Relaxed structures: R-3m CuRhO2(01-12) on P42/mnm SnO2(101)

3 cells of CuRhO2(01-12) on 2 of SnO2(101), with [01-1-1] along [10-1]; the film is strained by +3.1% and −3.9% in the plane and +1.2% along its normal. The learned potential PET-MAD placed the film on the substrate, for up to three pairs of terminations. DFT then relaxed up to 6 Å on each side of the interface, with the rest of the substrate held and the rest of the film rigid, and the same atoms of each slab alone.

The interface (27 Cu, 110 O, 27 Rh and 28 Sn atoms), relaxed in r2SCAN+rVV10:
192
Lattice="0 5.7317 0 -9.5039 0 0 0 0 53.76" pbc="T T F"
O -8.627 0.989 6.634
O -3.876 0.989 6.634
O -8.009 3.851 6.633
O -3.257 3.851 6.633
Sn -7.309 2.227 7.506
Sn -2.557 2.227 7.506
Sn -9.322 5.092 7.507
Sn -4.57 5.092 7.507
O -6.218 0.513 8.205
O -1.466 0.513 8.205
O -5.663 3.379 8.207
O -0.911 3.379 8.207
O -8.049 2.027 9.387
O -3.297 2.027 9.387
O -8.584 4.892 9.389
O -3.832 4.892 9.389
Sn -7.097 0.357 10.113
Sn -2.345 0.357 10.113
Sn -4.784 3.222 10.114
Sn -0.032 3.222 10.114
O -5.679 1.568 10.934
O -0.927 1.568 10.934
O -6.204 4.433 10.932
O -1.452 4.433 10.932
O -8.052 0.232 11.962
O -3.3 0.232 11.962
O -8.58 3.098 11.962
O -3.828 3.098 11.962
Sn -4.752 1.436 12.774
Sn 0 1.436 12.774
Sn -7.128 4.302 12.774
Sn -2.376 4.302 12.774
O -6.204 2.64 13.586
O -1.452 2.64 13.586
O -5.676 5.506 13.586
O -0.923 5.506 13.586
O -8.58 1.306 14.619
O -3.828 1.306 14.619
O -8.052 4.172 14.619
O -3.3 4.172 14.619
Sn -7.128 2.51 15.431
Sn -2.376 2.51 15.431
Sn -4.752 5.376 15.431
Sn 0 5.376 15.431
O -6.204 0.848 16.243
O -1.452 0.848 16.243
O -5.676 3.714 16.243
O -0.923 3.714 16.243
O -8.052 2.38 17.276
O -3.3 2.38 17.276
O -8.58 5.246 17.276
O -3.828 5.246 17.276
Sn -7.128 0.718 18.088
Sn -2.376 0.718 18.088
Sn -4.752 3.584 18.088
Sn 0 3.584 18.088
O -5.676 1.922 18.9
O -0.923 1.922 18.9
O -6.204 4.788 18.9
O -1.452 4.788 18.9
O -8.021 0.576 19.937
O -3.331 0.585 19.922
O -3.859 3.449 19.949
O -8.543 3.468 19.91
Sn -9.475 1.818 20.693
Sn -2.439 4.655 20.742
Sn -4.761 1.779 20.778
Sn -7.064 4.656 20.75
O -0.972 0.156 21.422
O -1.414 3.04 21.527
O -5.627 0.117 21.632
O -6.218 2.971 21.576
O -8.593 1.603 22.503
O -3.803 1.722 22.631
O -8.071 4.459 22.556
O -3.269 4.535 22.676
Sn -0.063 5.606 23.176
Sn -7.192 2.799 23.411
Sn -2.245 2.842 23.389
Sn -4.748 0.039 23.557
O -6.614 0.992 24.144
O -1.221 1.173 24.089
O -5.803 4.096 24.219
O -0.888 4.152 24.246
O -8.371 2.602 25.345
O -2.566 2.582 25.485
Rh -3.958 1.159 25.943
Rh -0.813 1.516 26.006
O -5.419 2.338 26.019
Rh -7.004 1.317 26.089
Cu -8.694 4.235 26.096
Cu -5.528 4.087 26.168
Cu -2.228 4.256 26.153
O -8.755 0.266 26.57
O -5.503 0.072 26.739
O -2.251 0.257 26.657
O -0.709 1.85 28.047
O -7.093 1.812 28.073
O -3.865 1.842 28.146
Rh -8.664 0.673 28.613
Rh -2.298 0.699 28.637
Cu -7.102 3.533 28.628
Cu -0.709 3.557 28.613
Rh -5.469 0.674 28.657
Cu -3.859 3.527 28.726
O -7.07 5.243 29.214
O -3.879 5.262 29.224
O -0.724 5.253 29.216
O -8.64 1.145 30.629
O -5.472 1.145 30.629
O -2.304 1.145 30.629
Cu -8.64 2.85 31.2
Cu -5.472 2.85 31.2
Cu -2.304 2.85 31.2
Rh -7.056 5.715 31.2
Rh -3.888 5.715 31.2
Rh -0.72 5.715 31.2
O -8.64 4.554 31.771
O -5.472 4.554 31.771
O -2.304 4.554 31.771
O -7.056 0.384 33.2
O -3.888 0.384 33.2
O -0.72 0.384 33.2
Cu -7.056 2.089 33.771
Cu -3.888 2.089 33.771
Cu -0.72 2.089 33.771
Rh -8.64 4.954 33.771
Rh -5.472 4.954 33.771
Rh -2.304 4.954 33.771
O -7.056 3.793 34.342
O -3.888 3.793 34.342
O -0.72 3.793 34.342
O -8.64 5.355 35.771
O -5.472 5.355 35.771
O -2.304 5.355 35.771
Cu -8.64 1.328 36.342
Cu -5.472 1.328 36.342
Cu -2.304 1.328 36.342
Rh -7.056 4.193 36.342
Rh -3.888 4.193 36.342
Rh -0.72 4.193 36.342
O -8.64 3.032 36.914
O -5.472 3.032 36.914
O -2.304 3.032 36.914
O -7.056 4.594 38.342
O -3.888 4.594 38.342
O -0.72 4.594 38.342
Cu -7.056 0.567 38.913
Cu -3.888 0.567 38.913
Cu -0.72 0.567 38.913
Rh -8.64 3.432 38.913
Rh -5.472 3.432 38.913
Rh -2.304 3.432 38.913
O -7.056 2.271 39.485
O -3.888 2.271 39.485
O -0.72 2.271 39.485
O -8.64 3.833 40.913
O -5.472 3.833 40.913
O -2.304 3.833 40.913
Rh -7.056 2.671 41.484
Rh -3.888 2.671 41.484
Rh -0.72 2.671 41.484
Cu -8.64 5.537 41.484
Cu -5.472 5.537 41.484
Cu -2.304 5.537 41.484
O -8.64 1.51 42.056
O -5.472 1.51 42.056
O -2.304 1.51 42.056
O -7.056 3.116 43.483
O -3.888 3.116 43.483
O -0.72 3.116 43.483
Rh -8.641 1.961 44.065
Rh -5.473 1.961 44.065
Rh -2.305 1.961 44.065
Cu -7.053 4.798 44.169
Cu -3.885 4.798 44.169
Cu -0.717 4.798 44.169
O -7.055 0.814 44.666
O -3.887 0.814 44.666
O -0.719 0.814 44.666
O -8.644 2.439 46.045
O -5.476 2.439 46.045
O -2.308 2.439 46.045
Cu -8.643 4.207 46.44
Cu -5.476 4.207 46.44
Cu -2.308 4.207 46.44
Rh -7.059 1.222 46.621
Rh -3.892 1.222 46.621
Rh -0.724 1.222 46.621
O -8.642 0.117 47.154
O -5.474 0.117 47.154
O -2.306 0.117 47.154

The strained slab of R-3m CuRhO2(01-12) alone (27 Cu, 54 O and 27 Rh atoms), relaxed in r2SCAN+rVV10:
108
Lattice="0 5.7317 0 -9.5039 0 0 0 0 35.84" pbc="T T F"
O -8.637 2.512 7.145
O -5.47 2.511 7.145
O -2.301 2.512 7.145
Rh -7.053 1.4 7.656
Rh -3.885 1.4 7.656
Rh -0.718 1.4 7.656
Cu -8.637 4.16 7.833
Cu -5.469 4.16 7.833
Cu -2.301 4.16 7.833
O -8.637 0.189 8.233
O -5.47 0.189 8.233
O -2.301 0.189 8.233
O -7.053 1.815 9.609
O -3.885 1.815 9.609
O -0.717 1.815 9.609
Cu -7.053 3.569 10.082
Cu -3.885 3.569 10.082
Cu -0.717 3.569 10.082
Rh -8.636 0.67 10.203
Rh -5.469 0.67 10.203
Rh -2.301 0.67 10.203
O -7.052 5.246 10.784
O -3.885 5.246 10.784
O -0.717 5.246 10.784
O -8.635 1.12 12.21
O -5.467 1.12 12.21
O -2.3 1.12 12.21
Cu -8.635 2.825 12.781
Cu -5.467 2.825 12.781
Cu -2.3 2.825 12.781
Rh -7.051 5.69 12.781
Rh -3.883 5.69 12.781
Rh -0.716 5.69 12.781
O -8.635 4.529 13.352
O -5.467 4.529 13.352
O -2.299 4.529 13.352
O -7.051 0.359 14.781
O -3.884 0.359 14.781
O -0.716 0.359 14.781
Cu -7.051 2.064 15.352
Cu -3.883 2.064 15.352
Cu -0.716 2.064 15.352
Rh -8.635 4.929 15.352
Rh -5.467 4.929 15.352
Rh -2.299 4.929 15.352
O -7.051 3.768 15.923
O -3.883 3.768 15.923
O -0.715 3.768 15.923
O -8.635 5.33 17.352
O -5.467 5.33 17.352
O -2.3 5.33 17.352
Cu -8.635 1.303 17.923
Cu -5.467 1.303 17.923
Cu -2.3 1.303 17.923
Rh -7.051 4.168 17.923
Rh -3.883 4.168 17.923
Rh -0.716 4.168 17.923
O -8.635 3.007 18.494
O -5.467 3.007 18.494
O -2.299 3.007 18.494
O -7.051 4.569 19.923
O -3.884 4.569 19.923
O -0.716 4.569 19.923
Cu -7.051 0.542 20.494
Cu -3.883 0.542 20.494
Cu -0.716 0.542 20.494
Rh -8.635 3.407 20.494
Rh -5.467 3.407 20.494
Rh -2.299 3.407 20.494
O -7.051 2.246 21.066
O -3.883 2.246 21.066
O -0.715 2.246 21.066
O -8.635 3.808 22.494
O -5.467 3.808 22.494
O -2.3 3.808 22.494
Rh -7.051 2.646 23.065
Rh -3.883 2.646 23.065
Rh -0.716 2.646 23.065
Cu -8.635 5.512 23.065
Cu -5.467 5.512 23.065
Cu -2.3 5.512 23.065
O -8.635 1.485 23.637
O -5.467 1.485 23.637
O -2.299 1.485 23.637
O -7.052 3.09 25.064
O -3.884 3.09 25.064
O -0.716 3.09 25.064
Rh -8.636 1.936 25.645
Rh -5.468 1.936 25.645
Rh -2.3 1.936 25.645
Cu -7.048 4.773 25.75
Cu -3.88 4.773 25.75
Cu -0.712 4.773 25.75
O -7.051 0.788 26.247
O -3.883 0.788 26.247
O -0.715 0.788 26.247
O -8.639 2.414 27.626
O -5.471 2.414 27.626
O -2.303 2.414 27.626
Cu -8.639 4.182 28.021
Cu -5.471 4.182 28.021
Cu -2.303 4.182 28.021
Rh -7.055 1.197 28.201
Rh -3.887 1.197 28.201
Rh -0.719 1.197 28.201
O -8.638 0.092 28.735
O -5.47 0.092 28.735
O -2.302 0.092 28.735
